Relaxed structures from a DFT study of Hg on Zn's site at the intrinsic stacking fault on (111) in ZnSe (F-43m)

They can include metastable forms and reference structures, such as a clean host or a free molecule. Learned potentials proposed many of the starting structures, and made any amorphous part.

A guest at one site (HgSe96Zn95), relaxed in r2SCAN:
192
Lattice="12.0207 -6.9402 0 0 13.8803 0 0 0 26.1967" pbc="T T T"
Se 6.01 -3.47 2.436
Se 10.019 -3.471 2.441
Se 0 0 2.44
Se 4.007 0 2.44
Se 8.013 0.001 2.436
Se 2.004 3.47 2.44
Se 6.009 3.469 2.441
Se 10.018 3.47 2.436
Se 0 6.939 2.436
Se 4.007 6.939 2.436
Se 8.015 6.941 2.436
Se 2.004 10.412 2.441
Zn 8.013 -4.626 3.251
Zn 2.004 -1.154 3.258
Zn 6.011 -1.157 3.254
Zn 10.016 -1.156 3.251
Zn 0.002 2.312 3.258
Zn 4.005 2.312 3.258
Zn 8.015 2.315 3.251
Zn 2.004 5.784 3.254
Zn 6.012 5.784 3.251
Zn 10.017 5.783 3.254
Zn 0.001 9.252 3.251
Zn 4.007 9.252 3.251
Se 8.01 -4.623 5.702
Se 2.004 -1.154 5.711
Se 6.01 -1.156 5.706
Se 10.012 -1.155 5.702
Se 0.002 2.312 5.711
Se 4.005 2.312 5.71
Se 8.018 2.317 5.702
Se 2.004 5.783 5.706
Se 6.016 5.785 5.702
Se 10.018 5.784 5.706
Se 0.001 9.248 5.702
Se 4.006 9.248 5.702
Zn 10.012 -5.78 6.514
Zn 8.012 -2.312 6.525
Zn 12.015 -2.311 6.514
Zn 2.004 1.157 6.541
Zn 6.016 1.161 6.514
Zn 10.018 1.157 6.521
Zn 4.013 4.63 6.514
Zn 8.016 4.628 6.525
Zn 2.004 8.095 6.525
Zn 6.011 8.097 6.521
Zn 0.001 11.56 6.514
Zn 4.006 11.56 6.514
Se 10.004 -5.777 8.964
Se 8.013 -2.313 8.978
Se 12.009 -2.306 8.964
Se 2.003 1.157 8.998
Se 6.023 1.163 8.964
Se 10.017 1.157 8.972
Se 4.019 4.635 8.964
Se 8.015 4.627 8.978
Se 2.004 8.095 8.978
Se 6.01 8.097 8.972
Se 0 11.552 8.964
Se 4.008 11.552 8.964
Zn 10.016 -3.469 9.803
Zn 4.028 -0.012 9.763
Zn 8.018 0 9.8
Zn 12.019 0.003 9.8
Zn 2.004 3.494 9.763
Zn 6.012 3.471 9.802
Zn 10.016 3.467 9.8
Zn 4.009 6.943 9.8
Zn 8.01 6.94 9.8
Zn 12 6.928 9.764
Zn 2.004 10.409 9.803
Zn 6.012 10.407 9.8
Se 4.148 -0.082 12.206
Se 2.003 3.633 12.206
Se 11.88 6.859 12.207
Se 10.024 -3.474 12.264
Se 8.041 -0.01 12.259
Se 12.016 0.029 12.259
Se 6.003 3.466 12.264
Se 9.994 3.452 12.259
Se 7.987 6.93 12.259
Se 4.011 6.969 12.259
Se 2.003 10.419 12.264
Se 6.033 10.392 12.259
Zn 8.022 -2.318 13.089
Zn 12.001 -2.274 13.093
Hg 2.003 1.157 13.114
Zn 6.054 1.154 13.093
Zn 10.017 1.157 13.097
Zn 8.005 4.622 13.089
Zn 11.997 4.59 13.093
Zn 4.027 4.666 13.093
Zn 2.003 8.106 13.089
Zn 6.01 8.097 13.097
Zn 9.973 8.094 13.093
Zn 4.031 11.53 13.093
Se 8.015 -2.314 15.549
Se 8.013 4.626 15.549
Se 2.003 8.098 15.549
Se 4.009 -2.315 15.551
Se 6.012 1.156 15.551
Se 10.017 1.157 15.555
Se 0 4.629 15.551
Se 4.007 4.629 15.551
Se 12.019 4.626 15.551
Se 6.01 8.097 15.555
Se 10.015 8.096 15.551
Se 2.003 1.157 15.74
Zn 6.012 -3.47 16.373
Zn 10.018 -3.47 16.372
Zn 4.037 -0.017 16.412
Zn 8.015 -0.002 16.373
Zn 2.003 3.504 16.412
Zn 6.01 3.47 16.372
Zn 10.016 3.47 16.373
Zn 0.001 6.942 16.373
Zn 4.006 6.942 16.373
Zn 8.013 6.939 16.373
Zn 11.991 6.923 16.412
Zn 2.003 10.41 16.372
Se 6.014 -3.471 18.826
Se 10.019 -3.471 18.825
Se 8.016 -0.003 18.826
Se 6.009 3.469 18.825
Se 10.013 3.469 18.826
Se 0.001 6.944 18.826
Se 4.006 6.944 18.826
Se 8.011 6.937 18.826
Se 2.003 10.412 18.825
Se 4.021 -0.009 18.859
Se 2.003 3.487 18.859
Se 12.006 6.932 18.86
Zn 10.021 -1.157 19.642
Zn 8.012 2.31 19.642
Zn 12.019 2.317 19.642
Zn 6.007 5.783 19.642
Zn 4.008 9.257 19.642
Zn 8.016 9.251 19.642
Zn 12.019 -4.626 19.651
Zn 6.025 -1.165 19.661
Zn 4.008 2.314 19.651
Zn 2.003 5.8 19.661
Zn 10.003 5.775 19.661
Zn 2.004 12.722 19.651
Se 8.015 -4.628 22.095
Se 2.004 -1.158 22.104
Se 6.016 -1.16 22.11
Se 10.019 -1.157 22.095
Se -0.001 2.314 22.104
Se 4.008 2.314 22.104
Se 8.013 2.312 22.095
Se 2.003 5.79 22.11
Se 6.009 5.783 22.095
Se 10.011 5.78 22.11
Se 0 9.255 22.095
Se 4.007 9.255 22.095
Zn 10.016 -5.784 22.917
Zn 4.008 -2.314 22.917
Zn 8.02 -2.317 22.918
Zn 2.004 1.157 22.917
Zn 6.011 1.156 22.917
Zn 10.017 1.157 22.911
Zn 0 4.628 22.917
Zn 4.007 4.628 22.917
Zn 8.007 4.623 22.918
Zn 2.004 8.104 22.918
Zn 6.01 8.097 22.911
Zn -0.001 11.566 22.917
Se 10.017 -5.784 25.369
Se 4.007 -2.313 25.369
Se 8.017 -2.315 25.369
Se 2.004 1.157 25.369
Se 6.01 1.156 25.369
Se 10.017 1.157 25.364
Se 0 4.627 25.369
Se 4.007 4.627 25.369
Se 8.011 4.625 25.369
Se 2.004 8.1 25.369
Se 6.01 8.097 25.364
Se 0 11.567 25.369
Zn 6.011 -3.471 26.181
Zn 10.02 -3.471 26.186
Zn 0 0 26.184
Zn 4.007 0 26.184
Zn 8.015 0 26.181
Zn 2.004 3.47 26.184
Zn 6.008 3.469 26.186
Zn 10.017 3.47 26.181
Zn 0 6.941 26.181
Zn 4.007 6.941 26.181
Zn 8.013 6.94 26.181
Zn 2.004 10.413 26.186

A guest at one site (HgSe96Zn95), relaxed in r2SCAN:
192
Lattice="12.0207 -6.9402 0 0 13.8803 0 0 0 26.1967" pbc="T T T"
Se 6.001 -3.465 2.429
Se 10.017 -3.472 2.434
Se 0.001 0 2.437
Se 4.007 0.001 2.433
Se 8.014 0 2.44
Se 2.005 3.469 2.433
Se 6.021 3.476 2.429
Se 10.019 3.47 2.433
Se 0 6.928 2.429
Se 4.007 6.94 2.441
Se 8.015 6.941 2.434
Se 2.003 10.41 2.433
Zn 8.004 -4.621 3.234
Zn 4.018 2.319 3.234
Zn 0.001 9.241 3.234
Zn 2.004 -1.157 3.253
Zn 6.008 -1.154 3.255
Zn 10.017 -1.161 3.255
Zn 0.001 2.314 3.252
Zn 8.018 2.314 3.254
Zn 2.005 5.779 3.254
Zn 6.014 5.786 3.254
Zn 10.018 5.783 3.252
Zn 4.004 9.254 3.255
Se 7.992 -4.614 5.682
Se 2.003 -1.156 5.706
Se 6.005 -1.152 5.708
Se 10.017 -1.165 5.708
Se 0.001 2.311 5.706
Se 4.03 2.326 5.682
Se 8.022 2.316 5.708
Se 2.005 5.775 5.708
Se 6.017 5.788 5.708
Se 10.019 5.784 5.706
Se 0 9.227 5.682
Se 4 9.256 5.708
Zn 9.995 -5.771 6.485
Zn 4.004 -2.312 6.531
Zn 8.007 -2.31 6.523
Zn 10.018 1.148 6.523
Zn 2.027 1.17 6.484
Zn 6.018 1.161 6.523
Zn 0.001 4.623 6.531
Zn 4.015 4.63 6.523
Zn 8.018 4.629 6.531
Zn 2.003 8.089 6.523
Zn 6.004 8.101 6.523
Zn 0.001 11.54 6.484
Se 9.874 -5.701 8.921
Se 2.148 1.24 8.921
Se 0 11.4 8.921
Se 4 -2.309 8.986
Se 7.99 -2.297 8.977
Se 10.015 1.127 8.977
Se 6.038 1.169 8.977
Se 0.001 4.618 8.986
Se 4.032 4.644 8.977
Se 8.022 4.631 8.986
Se 2.006 8.067 8.977
Se 5.984 8.109 8.977
Zn 6.002 -3.465 9.81
Zn 9.993 -3.432 9.81
Hg 0.001 0 9.803
Zn 4.053 0.002 9.81
Zn 8.014 0 9.811
Zn 9.997 3.429 9.81
Zn 2.029 3.508 9.81
Zn 6.02 3.475 9.81
Zn 0 6.93 9.81
Zn 4.007 6.94 9.811
Zn 7.969 6.942 9.81
Zn 2.024 10.37 9.81
Se 6.01 -3.47 12.269
Se 10.016 -3.469 12.269
Se 4.008 0.001 12.269
Se 8.014 0 12.269
Se 2.005 3.471 12.269
Se 6.011 3.47 12.269
Se 10.017 3.468 12.269
Se 0 6.939 12.269
Se 4.007 6.94 12.269
Se 8.013 6.941 12.269
Se 2.004 10.409 12.269
Se 0 0 12.439
Zn 9.992 -5.769 13.131
Zn 4.007 -2.313 13.097
Zn 8.014 -2.313 13.095
Zn 2.029 1.171 13.131
Zn 6.011 1.156 13.095
Zn 10.017 1.156 13.095
Zn 0 4.626 13.097
Zn 4.007 4.628 13.095
Zn 8.014 4.627 13.097
Zn 2.004 8.096 13.095
Zn 6.01 8.096 13.095
Zn 0 11.537 13.131
Se 10.005 -5.777 15.584
Se 4.006 -2.313 15.556
Se 8.013 -2.312 15.553
Se 2.015 1.164 15.584
Se 6.012 1.157 15.553
Se 10.017 1.155 15.553
Se 0 4.625 15.556
Se 4.009 4.628 15.553
Se 8.015 4.627 15.556
Se 2.004 8.095 15.553
Se 6.009 8.097 15.553
Se 0 11.553 15.584
Zn 6.01 -3.47 16.372
Zn 10.015 -3.461 16.385
Zn 0 0 16.371
Zn 4.017 -0.002 16.384
Zn 8.014 0 16.372
Zn 2.007 3.479 16.384
Zn 6.011 3.47 16.372
Zn 10.011 3.463 16.385
Zn 0 6.939 16.372
Zn 4.007 6.94 16.372
Zn 8.005 6.938 16.385
Zn 2.01 10.403 16.384
Se 6.012 -3.471 18.825
Se 10.017 -3.466 18.834
Se 0 0 18.827
Se 4.011 -0.002 18.834
Se 8.014 0 18.825
Se 2.004 3.474 18.834
Se 6.009 3.469 18.825
Se 10.014 3.468 18.834
Se 0 6.941 18.825
Se 4.007 6.94 18.825
Se 8.01 6.938 18.834
Se 2.007 10.408 18.834
Zn 8.014 -4.627 19.645
Zn 2.003 -1.156 19.643
Zn 6.014 -1.159 19.645
Zn 10.018 -1.153 19.645
Zn 0 2.312 19.643
Zn 4.007 2.313 19.644
Zn 8.01 2.311 19.645
Zn 2.003 5.787 19.645
Zn 6.007 5.781 19.645
Zn 10.018 5.784 19.643
Zn 0 9.253 19.644
Zn 4.011 9.251 19.645
Se 8.014 -4.627 22.097
Se 2.003 -1.157 22.095
Se 6.012 -1.157 22.097
Se 10.017 -1.155 22.097
Se 0 2.313 22.095
Se 4.007 2.313 22.097
Se 8.013 2.312 22.097
Se 2.004 5.785 22.097
Se 6.009 5.783 22.097
Se 10.018 5.784 22.095
Se 0 9.253 22.097
Se 4.009 9.252 22.097
Zn 10.018 -5.784 22.912
Zn 4.007 -2.313 22.908
Zn 8.015 -2.313 22.913
Zn 2.004 1.156 22.911
Zn 6.01 1.156 22.913
Zn 10.017 1.158 22.913
Zn 0 4.626 22.908
Zn 4.006 4.627 22.913
Zn 8.014 4.627 22.908
Zn 2.004 8.098 22.913
Zn 6.011 8.096 22.913
Zn 0 11.567 22.911
Se 10.018 -5.784 25.364
Se 4.005 -2.312 25.36
Se 8.014 -2.313 25.366
Se 2.004 1.156 25.364
Se 6.011 1.156 25.366
Se 10.017 1.156 25.366
Se 0 4.624 25.36
Se 4.007 4.627 25.366
Se 8.016 4.628 25.36
Se 2.004 8.096 25.366
Se 6.01 8.097 25.366
Se 0 11.567 25.364
Zn 6.007 -3.468 26.175
Zn 10.018 -3.47 26.178
Zn 0 0 26.181
Zn 4.007 -0.001 26.178
Zn 8.014 0 26.184
Zn 2.003 3.47 26.178
Zn 6.014 3.472 26.175
Zn 10.018 3.47 26.178
Zn 0 6.936 26.175
Zn 4.007 6.94 26.184
Zn 8.015 6.94 26.178
Zn 2.004 10.411 26.178

A guest at one site (HgSe96Zn95), relaxed in r2SCAN:
192
Lattice="12.0207 -6.9402 0 0 13.8803 0 0 0 26.1967" pbc="T T T"
Se 6.014 -3.472 2.445
Se 10.018 -3.47 2.444
Se 0 0 2.444
Se 4.007 -0.001 2.444
Se 8.014 0 2.437
Se 2.004 3.47 2.444
Se 6.007 3.468 2.445
Se 10.017 3.47 2.444
Se 0 6.944 2.445
Se 4.007 6.94 2.437
Se 8.014 6.94 2.444
Se 2.004 10.41 2.444
Zn 8.017 -4.628 3.262
Zn 2.004 -1.157 3.26
Zn 6.012 -1.157 3.255
Zn 10.017 -1.156 3.255
Zn 0.001 2.313 3.26
Zn 4.005 2.312 3.262
Zn 8.013 2.312 3.255
Zn 2.004 5.785 3.255
Zn 6.01 5.783 3.255
Zn 10.018 5.784 3.26
Zn 0.001 9.256 3.262
Zn 4.008 9.252 3.255
Se 8.016 -4.628 5.713
Se 2.003 -1.157 5.712
Se 6.011 -1.156 5.707
Se 10.017 -1.157 5.707
Se 0 2.313 5.712
Se 4.005 2.312 5.713
Se 8.015 2.312 5.707
Se 2.005 5.783 5.707
Se 6.01 5.784 5.707
Se 10.018 5.784 5.712
Se 0 9.256 5.713
Se 4.007 9.252 5.707
Zn 10.02 -5.785 6.532
Zn 4.009 -2.314 6.521
Zn 8.013 -2.313 6.523
Zn 2.002 1.155 6.532
Zn 6.012 1.157 6.523
Zn 10.018 1.156 6.523
Zn 0.001 4.628 6.521
Zn 4.008 4.627 6.523
Zn 8.013 4.626 6.521
Zn 2.004 8.096 6.523
Zn 6.01 8.097 6.523
Zn 0.001 11.569 6.532
Se 10.019 -5.784 8.985
Se 4.01 -2.315 8.972
Se 8.011 -2.312 8.975
Se 2.003 1.156 8.984
Se 6.013 1.158 8.975
Se 10.018 1.153 8.975
Se 0 4.63 8.971
Se 4.01 4.628 8.975
Se 8.012 4.625 8.972
Se 2.004 8.094 8.975
Se 6.008 8.099 8.975
Se 0 11.568 8.985
Zn 6.011 -3.47 9.801
Zn 10.017 -3.464 9.79
Zn 0.001 0 9.818
Zn 4.013 -0.003 9.79
Zn 8.014 0 9.798
Zn 2.005 3.476 9.791
Zn 6.011 3.47 9.801
Zn 10.013 3.466 9.79
Zn 0 6.94 9.801
Zn 4.007 6.94 9.798
Zn 8.009 6.938 9.79
Zn 2.009 10.407 9.79
Se 10.017 -3.455 12.246
Se 4.02 -0.007 12.246
Se 2.004 3.485 12.246
Se 10.005 3.462 12.246
Se 8.001 6.933 12.246
Se 2.017 10.402 12.246
Se 6.013 -3.472 12.26
Se 0 0 12.281
Se 8.014 0 12.255
Se 6.008 3.468 12.26
Se 0 6.943 12.26
Se 4.007 6.94 12.255
Zn 9.996 -5.771 13.047
Zn 2.025 1.169 13.048
Zn 0 11.542 13.048
Zn 4.01 -2.315 13.085
Zn 8.013 -2.31 13.085
Zn 6.014 1.156 13.085
Zn 10.015 1.154 13.085
Zn 0 4.629 13.085
Zn 4.008 4.63 13.085
Zn 8.012 4.625 13.085
Zn 2.006 8.094 13.085
Zn 6.007 8.096 13.085
Se 9.876 -5.702 15.49
Se 4.003 -2.311 15.545
Se 7.993 -2.296 15.543
Se 10.013 1.129 15.543
Se 2.145 1.238 15.49
Se 6.037 1.166 15.544
Se 0 4.621 15.545
Se 4.028 4.644 15.543
Se 8.019 4.629 15.545
Se 2.009 8.07 15.543
Se 5.985 8.106 15.544
Se 0 11.403 15.49
Zn 6.004 -3.467 16.368
Zn 9.997 -3.432 16.371
Hg 0 0 16.39
Zn 4.05 -0.002 16.371
Zn 8.014 0 16.376
Zn 9.995 3.433 16.371
Zn 2.024 3.508 16.371
Zn 6.017 3.474 16.368
Zn 0 6.933 16.368
Zn 4.007 6.94 16.376
Zn 7.971 6.938 16.371
Zn 2.027 10.373 16.371
Se 6.011 -3.471 18.822
Se 10.019 -3.468 18.824
Se 4.009 -0.002 18.824
Se 8.014 0 18.828
Se 2.003 3.472 18.824
Se 6.01 3.47 18.822
Se 10.015 3.469 18.824
Se 0 6.94 18.822
Se 4.007 6.94 18.828
Se 8.013 6.938 18.824
Se 2.007 10.41 18.824
Se 0 0 19.015
Zn 8.015 -4.627 19.64
Zn 6.012 -1.159 19.645
Zn 10.018 -1.155 19.645
Zn 4.007 2.313 19.64
Zn 8.012 2.313 19.645
Zn 2.003 5.785 19.645
Zn 6.01 5.782 19.645
Zn 0 9.254 19.64
Zn 4.009 9.253 19.645
Zn 2.033 -1.174 19.685
Zn 0 2.347 19.685
Zn 9.988 5.766 19.685
Se 8.016 -4.628 22.095
Se 2.018 -1.165 22.133
Se 6.013 -1.16 22.099
Se 10.019 -1.153 22.099
Se 0 2.33 22.133
Se 4.006 2.312 22.095
Se 8.01 2.312 22.099
Se 2.003 5.787 22.099
Se 6.008 5.78 22.099
Se 10.003 5.775 22.133
Se 0 9.255 22.095
Se 4.011 9.253 22.099
Zn 10.016 -5.782 22.924
Zn 4.022 -2.322 22.934
Zn 8.018 -2.315 22.914
Zn 2.006 1.158 22.924
Zn 6.008 1.154 22.914
Zn 10.017 1.16 22.914
Zn 0.001 4.643 22.934
Zn 4.004 4.626 22.914
Zn 8 4.618 22.934
Zn 2.005 8.1 22.914
Zn 6.014 8.094 22.914
Zn 0.001 11.564 22.924
Se 10.017 -5.783 25.376
Se 4.014 -2.317 25.382
Se 8.016 -2.314 25.367
Se 2.005 1.157 25.376
Se 6.009 1.155 25.367
Se 10.017 1.159 25.367
Se 0 4.634 25.382
Se 4.005 4.626 25.367
Se 8.008 4.623 25.382
Se 2.004 8.099 25.367
Se 6.013 8.095 25.367
Se 0 11.565 25.376
Zn 6.018 -3.474 26.19
Zn 10.018 -3.469 26.189
Zn 0.001 0 26.188
Zn 4.008 -0.001 26.189
Zn 8.014 0 26.181
Zn 2.004 3.471 26.189
Zn 6.004 3.466 26.19
Zn 10.017 3.469 26.189
Zn 0 6.948 26.19
Zn 4.007 6.94 26.181
Zn 8.013 6.939 26.189
Zn 2.005 10.41 26.189

A guest at one site (HgSe96Zn95), relaxed in r2SCAN:
192
Lattice="12.0207 -6.9402 0 0 13.8803 0 0 0 26.1967" pbc="T T T"
Zn 4.034 -0.016 0.029
Zn 2.004 3.501 0.029
Zn 11.994 6.925 0.029
Se 6.014 -3.471 2.445
Se 10.019 -3.471 2.442
Se 8.017 -0.003 2.445
Se 6.009 3.469 2.442
Se 10.014 3.469 2.445
Se 0.002 6.943 2.445
Se 4.006 6.943 2.445
Se 8.012 6.938 2.445
Se 2.004 10.412 2.442
Se 4.021 -0.008 2.478
Se 2.004 3.486 2.478
Se 12.007 6.932 2.478
Zn 8.017 -4.629 3.261
Zn 12.019 -4.626 3.27
Zn 6.024 -1.164 3.279
Zn 10.021 -1.158 3.261
Zn 4.009 2.314 3.27
Zn 8.012 2.311 3.261
Zn 2.004 5.798 3.279
Zn 6.008 5.783 3.261
Zn 10.005 5.776 3.279
Zn 0 9.257 3.261
Zn 4.008 9.257 3.261
Zn 2.004 12.722 3.27
Se 8.016 -4.628 5.714
Se 2.004 -1.158 5.722
Se 6.017 -1.16 5.728
Se 10.019 -1.157 5.714
Se -0.001 2.314 5.722
Se 4.009 2.314 5.722
Se 8.013 2.312 5.714
Se 2.004 5.79 5.728
Se 6.009 5.783 5.714
Se 10.012 5.78 5.728
Se 0 9.255 5.714
Se 4.008 9.255 5.714
Zn 10.017 -5.784 6.535
Zn 4.008 -2.314 6.535
Zn 8.02 -2.317 6.537
Zn 2.004 1.157 6.534
Zn 6.012 1.156 6.535
Zn 10.018 1.157 6.528
Zn 0 4.628 6.535
Zn 4.008 4.628 6.535
Zn 8.008 4.623 6.537
Zn 2.004 8.104 6.537
Zn 6.011 8.097 6.528
Zn 0 11.566 6.535
Se 10.017 -5.783 8.987
Se 4.007 -2.314 8.987
Se 8.016 -2.315 8.988
Se 2.004 1.157 8.986
Se 6.011 1.157 8.987
Se 10.018 1.157 8.981
Se 0 4.627 8.987
Se 4.008 4.627 8.987
Se 8.012 4.626 8.988
Se 2.004 8.099 8.988
Se 6.011 8.097 8.981
Se 0 11.567 8.987
Zn 6.011 -3.471 9.805
Zn 10.019 -3.471 9.809
Zn 0 0 9.806
Zn 4.008 0 9.806
Zn 8.016 0 9.805
Zn 2.004 3.47 9.806
Zn 6.01 3.469 9.809
Zn 10.018 3.469 9.805
Zn 0 6.941 9.805
Zn 4.008 6.941 9.805
Zn 8.013 6.941 9.805
Zn 2.004 10.412 9.809
Se 10.017 -3.47 12.266
Se 0.001 0 12.264
Se 4.007 0 12.264
Se 8.015 0.002 12.262
Se 12.019 0 12.262
Se 2.004 3.47 12.264
Se 6.012 3.471 12.266
Se 10.019 3.468 12.262
Se 4.009 6.94 12.262
Se 8.013 6.942 12.262
Se 2.004 10.409 12.266
Se 6.01 10.409 12.262
Zn 10.017 -5.784 13.086
Zn 4.008 -2.313 13.086
Zn 8.011 -2.311 13.082
Zn 2.004 1.157 13.088
Zn 6.011 1.156 13.086
Zn 10.018 1.157 13.09
Zn 0.001 4.627 13.086
Zn 4.007 4.627 13.086
Zn 8.018 4.629 13.082
Zn 2.004 8.093 13.082
Zn 6.011 8.097 13.09
Zn 0 11.567 13.086
Se 10.018 -5.782 15.542
Se 4.006 -2.313 15.542
Se 8.004 -2.308 15.538
Se 2.004 1.157 15.546
Se 6.01 1.158 15.542
Se 10.018 1.157 15.548
Se 0 4.626 15.542
Se 4.008 4.626 15.543
Se 8.024 4.632 15.538
Se 2.004 8.086 15.538
Se 6.011 8.097 15.548
Se 0.002 11.567 15.542
Zn 10.007 -3.464 16.345
Zn 6.021 3.476 16.345
Zn 2.004 10.398 16.345
Zn 6.007 -3.469 16.364
Zn 0 0 16.362
Zn 4.008 0 16.362
Zn 8.012 0.003 16.364
Zn 2.004 3.471 16.363
Zn 10.021 3.471 16.365
Zn -0.001 6.937 16.365
Zn 4.008 6.937 16.365
Zn 8.017 6.943 16.365
Se 6.004 -3.467 18.817
Se 9.995 -3.457 18.792
Se 0.002 0.001 18.815
Se 4.006 0.001 18.815
Se 8.008 0.005 18.817
Se 2.004 3.468 18.815
Se 6.033 3.483 18.792
Se 10.025 3.473 18.817
Se -0.001 6.933 18.817
Se 4.009 6.933 18.817
Se 8.02 6.945 18.817
Se 2.004 10.384 18.792
Zn 8.007 -4.622 19.633
Zn 11.998 -4.614 19.594
Zn 6.008 -1.155 19.638
Zn 10.011 -1.153 19.633
Zn 4.03 2.327 19.595
Zn 8.021 2.318 19.633
Zn 2.004 5.78 19.638
Zn 6.018 5.787 19.633
Zn 10.021 5.785 19.638
Zn 0.001 9.246 19.633
Zn 4.007 9.246 19.633
Zn 2.004 12.697 19.594
Se 11.878 -4.544 22.032
Se 4.15 2.396 22.032
Se 2.004 12.559 22.032
Se 6.005 -1.154 22.093
Se 9.995 -1.14 22.088
Se 8.04 2.325 22.088
Se 12.018 2.285 22.088
Se 2.004 5.777 22.093
Se 6.034 5.8 22.088
Se 10.023 5.787 22.093
Se 4.011 9.225 22.088
Se 7.988 9.265 22.088
Zn 8.007 -2.309 22.913
Zn 11.999 -2.275 22.914
Hg 2.004 1.157 22.916
Zn 6.055 1.156 22.914
Zn 10.018 1.157 22.917
Zn 8.022 4.631 22.913
Zn 11.998 4.589 22.914
Zn 4.029 4.665 22.914
Zn 2.004 8.088 22.913
Zn 6.011 8.097 22.917
Zn 9.973 8.096 22.914
Zn 4.03 11.529 22.914
Se 4.01 -2.314 25.368
Se 8.015 -2.314 25.367
Se 6.012 1.155 25.368
Se 10.018 1.157 25.371
Se 0.001 4.629 25.368
Se 4.007 4.629 25.368
Se 8.014 4.627 25.367
Se 12.019 4.626 25.368
Se 2.004 8.097 25.367
Se 6.011 8.097 25.371
Se 10.016 8.095 25.368
Se 2.004 1.157 25.548
Zn 6.012 -3.471 26.188
Zn 10.018 -3.47 26.185
Zn 8.015 -0.001 26.188
Zn 6.01 3.47 26.185
Zn 10.016 3.47 26.188
Zn 0.001 6.942 26.188
Zn 4.007 6.942 26.188
Zn 8.013 6.939 26.188
Zn 2.004 10.411 26.185
